Relaxed structures from a DFT study of amorphous Co35Al65; melt-quenched

They can include metastable forms, forms that only their symmetry keeps from distorting, and reference structures, such as a clean host or a free molecule. Many lattices were held, and may come from another functional. Learned potentials proposed many of the starting structures, and made any amorphous part.

A cell of the glass (91 Al and 49 Co atoms), relaxed in PBEsol with its volume free:
140
Lattice="12.2484 0 0 0 12.2484 0 0 0 12.2484" pbc="T T T"
Al 12.065 0.029 0.027
Co 4.474 7.585 0.071
Al 4.344 1.34 0.231
Al 8.211 10.788 0.241
Co 10.579 8.564 0.341
Co 5.82 11.699 0.31
Co 9.713 0.369 0.422
Co 0.597 4.17 0.534
Co 6.579 9.052 0.53
Al 6.955 6.256 0.69
Al 11.666 6.466 0.725
Co 4.652 5.034 0.805
Al 2.401 6.155 0.79
Al 1.657 1.691 0.946
Al 8.963 4.291 0.935
Al 7.456 1.128 1.018
Al 11.086 2.319 0.998
Co 0.876 8.206 1.553
Al 10.667 10.577 1.564
Al 1.158 10.681 1.56
Al 8.497 8.409 1.812
Al 3.162 8.991 1.801
Al 3.739 11.642 1.797
Al 5.165 2.999 2.211
Co 7.064 4.371 2.233
Co 9.539 6.238 2.205
Co 11.538 0.363 2.311
Al 5.513 7.892 2.33
Al 6.547 10.702 2.319
Al 2.702 4.05 2.438
Al 11.264 4.494 2.373
Co 5.636 0.696 2.58
Co 3.287 1.594 2.723
Al 11 8.184 2.725
Co 0.753 2.768 2.828
Al 9.188 0.243 2.86
Co 3.26 6.946 2.883
Al 0.951 6.236 3.054
Al 5.08 5.391 3.153
Al 1.242 0.474 3.415
Al 7.313 2.064 3.558
Co 12.057 10.263 3.596
Al 10.951 2.23 3.733
Co 2.655 10.713 3.666
Al 8.912 4.093 3.837
Al 7.503 6.274 3.782
Al 1.511 8.561 3.864
Co 9.159 7.851 4.249
Al 7.067 9.018 4.342
Al 9.587 10.108 4.281
Co 7.484 11.519 4.399
Al 4.887 11.554 4.369
Al 10.654 6.026 4.53
Al 4.085 8.958 4.456
Al 4.882 1.962 4.707
Co 2.594 2.77 4.668
Co 6.527 4.097 4.7
Al 0.757 4.259 4.691
Co 5.393 7.058 4.778
Al 11.259 12.192 4.852
Co 9.133 1.539 5.049
Al 2.94 6.448 5.198
Al 11.614 8.512 5.346
Al 2.702 0.414 5.391
Co 0.429 1.847 5.477
Co 10.643 3.737 5.515
Al 4.316 4.283 5.52
Co 0.612 6.493 5.615
Al 1.15 10.555 5.598
Co 8.597 5.592 5.898
Al 6.942 0.944 6.091
Co 3.493 10.457 6.278
Al 9.11 11.806 6.296
Al 8.271 3.331 6.44
Co 8.382 9.579 6.4
Al 6.219 10.56 6.395
Al 9.617 7.597 6.521
Al 7.061 7.591 6.561
Co 4.7 0.381 6.663
Co 11.071 10.485 6.697
Co 2.43 4.713 6.815
Al 6.425 5.172 6.831
Al 3.078 2.406 7.02
Co 5.88 2.811 7.015
Al 0.429 3.586 7.043
Al 4.606 8.314 6.987
Al 1.81 8.381 7.008
Al 0.249 0.146 7.186
Al 10.632 2.032 7.197
Al 10.601 5.361 7.235
Co 11.627 7.892 7.732
Al 0.678 6.045 8.114
Al 2.736 12.191 8.104
Al 3.216 6.432 8.229
Al 4.568 4.303 8.409
Al 4.779 10.69 8.448
Co 6.478 9.016 8.525
Al 7.927 10.82 8.509
Al 8.297 1.336 8.562
Co 1.06 1.85 8.607
Co 5.625 6.633 8.626
Al 5.045 1.43 8.739
Al 9.673 8.837 8.682
Al 0.188 9.871 8.672
Al 10.387 11.757 8.689
Al 8.101 6.242 8.788
Al 9.523 3.765 9.085
Co 11.875 4.024 9.133
Al 2.128 3.965 9.178
Al 6.837 3.528 9.342
Co 1.634 7.943 9.41
Co 10.479 6.126 9.488
Co 10.729 1.614 9.652
Al 4.17 8.152 9.89
Al 0.592 12.2 9.918
Al 2.492 10.297 9.995
Al 2.784 1.534 10.327
Al 11.662 8.013 10.447
Co 4.351 11.978 10.371
Co 8.635 12.13 10.397
Al 6.433 10.572 10.544
Co 4.733 3.025 10.629
Co 8.449 9.322 10.613
Al 5.462 5.461 10.746
Al 0.796 5.618 10.728
Co 3.137 6.022 10.696
Al 6.644 7.824 10.664
Al 6.457 1.032 10.838
Co 8.308 4.838 10.841
Al 0.36 2.591 10.875
Al 10.415 10.556 11.089
Al 8.973 2.225 11.259
Al 10.758 4.465 11.286
Co 0.461 10.054 11.34
Al 9.201 7.053 11.404
Al 2.069 8.243 11.677
Al 2.877 3.868 11.864
Co 2.29 11.917 11.905
Al 4.323 10.014 11.963
Al 6.592 3.572 12.165

A cell of the glass (91 Al and 49 Co atoms), relaxed in PBEsol with its volume free:
140
Lattice="12.3055 0 0 0 12.3055 0 0 0 12.3055" pbc="T T T"
Al 5.276 2.426 0.249
Co 0.328 10.679 0.216
Al 7.456 0.336 0.469
Co 10.32 9.209 0.581
Al 2.004 2.858 0.753
Al 2.193 9.424 1.002
Al 1.063 5.451 1.163
Al 6.089 7.042 1.222
Al 6.182 9.859 1.152
Al 11.7 1.576 1.329
Co 3.492 1.021 1.395
Co 7.494 2.549 1.378
Co 9.457 0.699 1.609
Co 5.947 4.646 1.583
Al 10.867 4.676 1.597
Al 8.239 5.086 1.564
Al 11.404 7.241 1.706
Al 8.591 8.059 1.831
Co 4.191 8.532 1.862
Al 8.828 10.692 1.979
Al 1.301 12.014 1.953
Al 12.223 9.558 2.138
Al 3.739 5.994 2.22
Co 1.698 7.402 2.345
Co 11.154 11.609 2.329
Al 4.246 3.316 2.456
Al 3.897 11.091 2.475
Al 5.678 1.116 2.573
Al 9.443 2.81 2.758
Co 2.072 4.179 2.836
Co 12.091 3.314 3.095
Co 7.937 0.715 3.264
Co 1.989 9.78 3.333
Al 2.2 1.873 3.423
Co 7.573 6.623 3.408
Co 10.233 9.221 3.382
Al 6.471 11.008 3.577
Co 6.875 3.011 3.66
Al 5.63 8.008 3.702
Al 0.525 5.723 3.751
Al 11.566 1.144 3.945
Al 5.821 5.183 3.918
Al 9.87 6.793 3.985
Co 2.213 12.028 4.21
Al 3.069 7.868 4.303
Al 0.34 8.243 4.276
Al 8.049 8.964 4.447
Al 9.529 11.484 4.387
Al 12.203 10.927 4.475
Co 4.312 9.935 4.562
Al 3.352 4.647 4.659
Al 10.788 4.44 4.77
Al 8.134 4.509 5.116
Al 9.187 1.926 5.207
Al 5.198 2.49 5.248
Al 1.19 3.417 5.228
Al 4.299 12.183 5.206
Al 7.097 0.473 5.497
Co 4.466 6.423 5.641
Co 11.642 6.634 5.688
Al 10.444 8.826 5.727
Al 2.157 10.225 5.719
Al 7.102 6.752 5.828
Co 3.027 1.858 5.93
Co 6.486 10.478 5.891
Co 11.445 2.595 5.992
Al 0.949 0.696 6.119
Co 10.842 0.143 6.16
Al 1.811 6.235 6.343
Al 5.211 8.488 6.355
Co 7.247 2.672 6.533
Al 5.677 4.745 6.76
Co 3.237 4.254 6.912
Co 2.91 8.42 6.938
Co 5.378 0.539 7.142
Al 0.404 8.348 7.097
Al 11.988 4.736 7.154
Al 9.72 6.472 7.16
Al 7.82 8.886 7.231
Al 9.52 10.862 7.274
Al 9.529 3.599 7.386
Al 4.499 10.543 7.475
Co 7.8 5.211 7.627
Al 8.919 1.092 7.711
Al 12.117 11.011 7.657
Al 3.129 0.428 7.894
Al 4.77 2.626 7.884
Al 1.578 2.805 7.857
Al 3.836 6.39 7.989
Al 7.03 11.487 8.015
Al 11.449 1.686 8.112
Co 6.114 7.17 8.109
Co 10.255 8.634 8.105
Co 1.396 5.21 8.664
Al 2.199 10.171 8.658
Al 7.284 2.859 8.905
Co 1.129 0.643 9.015
Al 1.875 7.555 9.305
Co 4.055 8.612 9.286
Co 0.1 9.132 9.271
Co 8.413 10.08 9.299
Co 10.579 12.021 9.304
Al 11.581 6.834 9.448
Al 8.178 7.491 9.414
Al 6.162 9.465 9.404
Al 3.294 4.018 9.485
Al 6.144 5.175 9.491
Co 9.597 2.44 9.699
Al 8.935 4.935 9.701
Al 5.679 0.764 9.774
Co 4.022 11.34 9.849
Al 11.492 4.133 9.983
Al 8.453 0.137 10.241
Co 1.274 2.883 10.284
Co 5.263 3.058 10.282
Co 3.56 6.17 10.304
Al 0.306 11.253 10.349
Al 10.426 9.643 10.399
Al 3.199 1.521 10.649
Al 11.6 1.508 10.669
Al 5.587 7.326 10.722
Co 2.095 9.382 10.927
Al 1.453 5.217 10.97
Co 6.602 11.115 11.127
Al 4.396 9.58 11.531
Al 7.273 3.755 11.6
Co 7.483 6.212 11.622
Al 0.13 8.266 11.69
Al 8.138 9.364 11.671
Al 9.683 7.049 11.795
Al 2.48 11.547 11.766
Co 9.605 4.518 11.865
Al 4.761 4.971 11.89
Co 11.661 5.895 11.855
Co 1.084 0.996 11.977
Al 9.444 2.218 12.159
Co 12.164 3.477 12.225
Al 2.955 7.311 12.215
Al 10.485 11.67 12.211
Al 4.894 12.129 12.252

A cell of the glass (91 Al and 49 Co atoms), relaxed in PBEsol with its volume free:
140
Lattice="12.3103 0 0 0 12.3103 0 0 0 12.3103" pbc="T T T"
Al 4.409 0.043 0.012
Co 4.003 9.924 -0.001
Al 5.148 7.736 0.191
Co 10.156 7.96 0.15
Al 0.69 1.991 0.344
Co 2.229 3.929 0.343
Al 10.417 5.624 0.35
Al 7.817 7.841 0.324
Co 8.603 10.389 0.301
Al 1.162 10.824 0.323
Co 11.324 0.025 0.485
Co 6.241 1.617 0.597
Co 0.403 8.559 0.584
Al 9.016 0.535 0.743
Al 3.802 5.582 1.022
Al 8.023 3.128 1.099
Co 10.567 3.182 1.116
Al 2.848 8.251 1.216
Al 6.588 11.57 1.339
Co 8.294 5.594 1.396
Al 10.812 9.902 1.486
Co 5.927 4.256 1.568
Al 0.304 4.395 1.718
Al 3.897 2.602 1.831
Co 6.516 9.118 1.783
Al 2.385 0.205 2.14
Co 1.532 6.572 2.2
Al 11.476 7.26 2.197
Al 6.269 6.636 2.307
Co 4.881 0.452 2.422
Al 11.933 1.162 2.512
Co 1.656 2.492 2.549
Al 4.425 10.294 2.453
Co 0.325 11.149 2.571
Al 8.779 7.617 2.704
Co 10.092 11.752 2.736
Co 7.754 0.76 2.758
Al 10.094 4.962 2.845
Al 1.067 8.967 2.888
Al 8.232 10.395 2.873
Al 9.575 2.263 3.164
Al 6.147 2.373 3.296
Al 2.4 4.637 3.293
Co 11.78 3.28 3.6
Al 4.919 4.624 3.559
Al 7.655 4.709 3.729
Al 6.315 8.838 4.103
Al 10.516 9.507 4.244
Co 1.428 0.773 4.333
Al 12.241 5.508 4.291
Co 10.372 7.088 4.329
Al 2.549 7.174 4.346
Co 3.708 2.576 4.392
Al 6.312 12.028 4.375
Al 3.765 12.307 4.392
Al 11.483 11.935 4.603
Al 8.916 0.029 4.711
Al 1.484 10.739 4.78
Co 9.776 4.192 4.979
Al 1.425 2.996 5.108
Al 5.858 6.421 5.142
Al 4.093 9.721 5.232
Co 3.678 5.351 5.349
Al 0.085 7.968 5.358
Al 11.061 2.199 5.464
Co 6.032 3.919 5.496
Al 8.148 2.456 5.618
Al 8.392 7.802 5.723
Al 5.659 1.712 6.225
Co 2.026 8.913 6.178
Co 12.083 4.097 6.329
Al 10.588 5.919 6.419
Co 11.979 10.366 6.379
Al 2.872 1.046 6.457
Co 6.141 8.32 6.489
Al 6.975 10.429 6.477
Co 4.989 11.809 6.517
Al 0.46 0.397 6.564
Al 3.799 3.509 6.625
Al 1.584 5.533 6.588
Co 10.494 8.337 6.605
Al 9.648 10.558 6.639
Co 7.72 0.322 6.725
Co 10.329 0.49 6.739
Al 8.034 4.801 6.656
Al 3.683 7.305 6.729
Co 9.901 3.247 7.287
Al 5.504 5.248 7.49
Al 4.271 9.796 7.808
Al 1.731 10.698 7.792
Co 7.135 2.883 7.939
Co 8.442 9.006 7.917
Al 0.19 8.625 7.981
Al 1.678 3.095 8.08
Co 3.237 5.176 8.329
Al 7.379 6.949 8.25
Al 11.593 1.959 8.393
Al 11.452 11.633 8.529
Al 6.346 0.578 8.577
Al 8.976 1.406 8.622
Al 11.686 4.545 8.643
Al 10.161 7.279 8.635
Co 5.023 7.391 8.554
Al 3.87 0.357 8.659
Co 1.505 0.586 8.709
Co 2.465 8.445 8.721
Al 8.428 11.197 8.828
Co 10.503 9.641 8.946
Al 6.472 9.329 8.976
Al 4.94 3.274 9.115
Al 9.074 4.139 9.187
Al 1.267 6.499 9.32
Co 6.882 4.987 9.545
Co 0.6 10.276 9.972
Co 5.202 11.158 9.998
Co 0.727 2.532 10.21
Al 4.36 8.8 10.243
Al 4.65 5.902 10.256
Al 2.355 4.355 10.382
Co 11.128 6.024 10.405
Al 2.797 11.083 10.379
Co 5.165 1.428 10.521
Al 8.775 9.022 10.501
Co 6.619 7.455 10.575
Al 11.709 8.224 10.634
Co 9.526 12.226 10.632
Al 0.187 0.27 10.733
Al 2.807 1.702 10.731
Al 7.251 2.711 10.662
Al 8.769 6.332 10.721
Al 1.983 8.673 11.088
Al 7.158 12.306 11.117
Al 10.35 2.013 11.19
Al 10.859 10.483 11.296
Al 11.899 4.071 11.364
Co 9.069 4.105 11.487
Al 6.395 9.824 11.635
Al 4.751 3.394 11.862
Al 6.725 5.3 11.924
Al 0.898 6.299 12.137
